Relaxed surfaces of CrLiTe2O6 (P3)

Miller indices refer to the conventional cell with roughly a = 9.5 Å, c = 5.2 Å. A slab's termination, or an adsorbate's site, needn't be the most stable one. Unless it was free, the lattice is the bulk crystal's, which may come from another functional.

A (0001) slab (6 Cr, 6 Li, 36 O and 12 Te atoms, net moment 6.1 μB), relaxed in r2SCAN+U with the first 24 atoms held:
60
Lattice="9.5048 0 0 -4.7524 8.2314 0 0 0 24.3609" pbc="T T F"
O 5.69 1.503 10.5
O 3.209 2.553 10.5
O 5.359 4.176 10.5
O 0.611 1.447 10.601
O -3.805 6.979 10.601
O 3.194 8.037 10.601
O 1.013 4.267 10.719
O -1.564 5.22 10.719
O 0.55 6.975 10.719
Li 4.752 2.744 11.907
Cr 0 5.488 11.931
Li 0 0 12.022
Te 3.125 0.067 12.339
Te 7.884 2.673 12.339
Te 3.248 5.491 12.339
O -0.61 4.054 13.145
O 1.546 5.676 13.145
O -0.936 6.732 13.145
O 4.215 1.267 13.266
O 6.3 3.017 13.266
O 3.742 3.948 13.266
O 1.572 0.247 13.377
O 8.505 1.238 13.377
O 4.18 6.746 13.377
Te 3.081 0.078 7.327
Te 7.897 2.629 7.327
Te 3.279 5.524 7.327
O 4.322 1.196 8.149
O 6.308 3.145 8.149
O 3.627 3.891 8.149
O 1.529 0.586 8.239
O 8.233 1.031 8.239
O -0.462 3.76 8.187
O 1.727 5.951 8.187
O 4.496 6.614 8.239
O -1.265 6.752 8.187
Li 0 5.488 8.959
Cr 4.752 2.744 9.268
Cr 0 0 9.361
Te 1.529 2.825 9.642
Te -3.071 5.495 9.642
Te 1.541 8.143 9.642
Li 0 5.488 14.235
Cr 4.752 2.744 14.432
Cr 0 0 14.539
Te 1.563 2.765 14.951
Te -3.14 5.495 14.951
Te 1.576 8.203 14.951
O 5.728 1.559 15.723
O 3.239 2.491 15.723
O 5.29 4.181 15.723
O 0.636 1.395 15.821
O -3.863 6.983 15.821
O 3.226 8.085 15.821
O 1.058 4.079 16.27
O -1.749 5.275 16.27
O 0.691 7.108 16.27
Cr 0 5.488 16.712
Li 4.752 2.744 16.854
Li 0 0 16.952

A (0001) slab (6 Cr, 6 Li, 36 O and 12 Te atoms, net moment 6 μB), relaxed in r2SCAN+U with the first 24 atoms held:
60
Lattice="9.5048 0 0 -4.7524 8.2314 0 0 0 24.587" pbc="T T F"
O 5.69 1.503 10.817
O 3.209 2.553 10.817
O 5.359 4.176 10.817
O 0.611 1.447 10.918
O -3.805 6.979 10.918
O 3.194 8.037 10.918
O 1.013 4.267 11.036
O -1.564 5.22 11.036
O 0.55 6.975 11.036
Li 4.752 2.744 12.224
Cr 0 5.488 12.248
Li 0 0 12.339
Te 3.125 0.067 12.656
Te 7.884 2.673 12.656
Te 3.248 5.491 12.656
O -0.61 4.054 13.462
O 1.546 5.676 13.462
O -0.936 6.732 13.462
O 4.215 1.267 13.583
O 6.3 3.017 13.583
O 3.742 3.948 13.583
O 1.572 0.247 13.694
O 8.505 1.238 13.694
O 4.18 6.746 13.694
Li 0 0 7.277
Te 3.173 0.021 7.593
Te 7.9 2.738 7.593
Te 3.184 5.473 7.593
O 1.474 0.438 8.324
O 8.389 1.058 8.324
O 4.394 6.736 8.324
O 4.287 1.195 8.467
O 6.326 3.115 8.467
O -0.462 3.83 8.481
O 3.644 3.921 8.467
O 1.667 5.916 8.481
O -1.204 6.717 8.481
Li 0 5.488 9.396
Cr 4.752 2.744 9.603
Cr 0 0 9.732
Te 1.54 2.837 9.983
Te -3.066 5.479 9.983
Te 1.525 8.147 9.983
Li 0 5.488 14.615
Cr 4.752 2.744 14.782
Cr 0 0 15.003
Te 1.565 2.775 15.234
Te -3.132 5.489 15.234
Te 1.567 8.199 15.234
O 5.696 1.54 16.033
O 3.238 2.528 16.033
O 5.323 4.163 16.033
O 0.621 1.466 16.117
O -3.793 6.961 16.117
O 3.172 8.036 16.117
O 1.082 4.19 16.491
O -1.665 5.199 16.491
O 0.583 7.074 16.491
Cr 0 5.488 17.05
Li 4.752 2.744 17.221

A (10-10) slab (6 Cr, 6 Li, 36 O and 12 Te atoms, net moment 6 μB), relaxed in r2SCAN+U with the first 26 atoms held:
60
Lattice="5.199 0 0 0 9.5048 0 0 0 30.621" pbc="T T F"
O 3.334 1.558 11.389
O 3.334 8.557 12.447
O 3.452 4.202 12.45
O 0.911 0.572 12.679
O 0.679 5.689 12.693
O 0.679 3.206 13.75
Te 5.072 1.504 13.934
Li 2.093 4.752 13.938
Cr 4.664 4.752 13.938
Te 2.399 7.837 13.933
O 3.452 6.316 14.206
O 3.452 3.739 15.159
O 3.233 8.899 15.25
O 0.679 5.362 15.371
O 0.8 1.01 15.478
O 0.8 7.957 16.409
Te 2.399 3.214 16.612
Cr 2.025 0 16.682
Li 4.64 0 16.682
Te 5.072 6.373 16.753
O 3.233 1.544 16.873
O 3.233 8.567 17.923
O 3.334 4.142 17.979
O 0.8 0.537 18.159
O 0.911 5.752 18.188
O 0.911 3.18 19.179
O 2.152 0.65 7.494
O 1.461 7 7.978
Te 3.073 7.974 8.043
O 1.022 3.466 8.088
Te 0.693 1.574 8.166
O 3.733 6.177 8.62
Cr 2.138 5.179 8.702
Li 4.78 4.473 8.912
O 3.21 3.836 9.683
O 3.28 8.711 9.76
O 0.953 1.16 9.996
O 0.88 5.261 10.092
O 0.828 8.01 10.987
Li 4.743 0.164 11.056
Te 5.052 6.452 11.18
Cr 2.127 9.49 11.172
Te 2.395 3.193 11.281
Te 5.088 1.631 19.377
Cr 2.141 4.731 19.43
Te 2.392 7.91 19.463
Li 4.759 4.914 19.57
O 3.334 6.302 19.557
O 3.559 8.99 20.545
O 3.397 3.809 20.639
O 0.686 0.849 20.926
O 0.938 5.519 20.853
Li 2.322 0.501 21.728
Cr 4.926 8.821 21.798
O 1.331 8.036 22.023
O 3.567 1.688 22.52
Te 3.239 3.502 22.49
O 4.27 7.088 22.521
Te 0.687 6.116 22.605
O 4.89 4.284 23.013
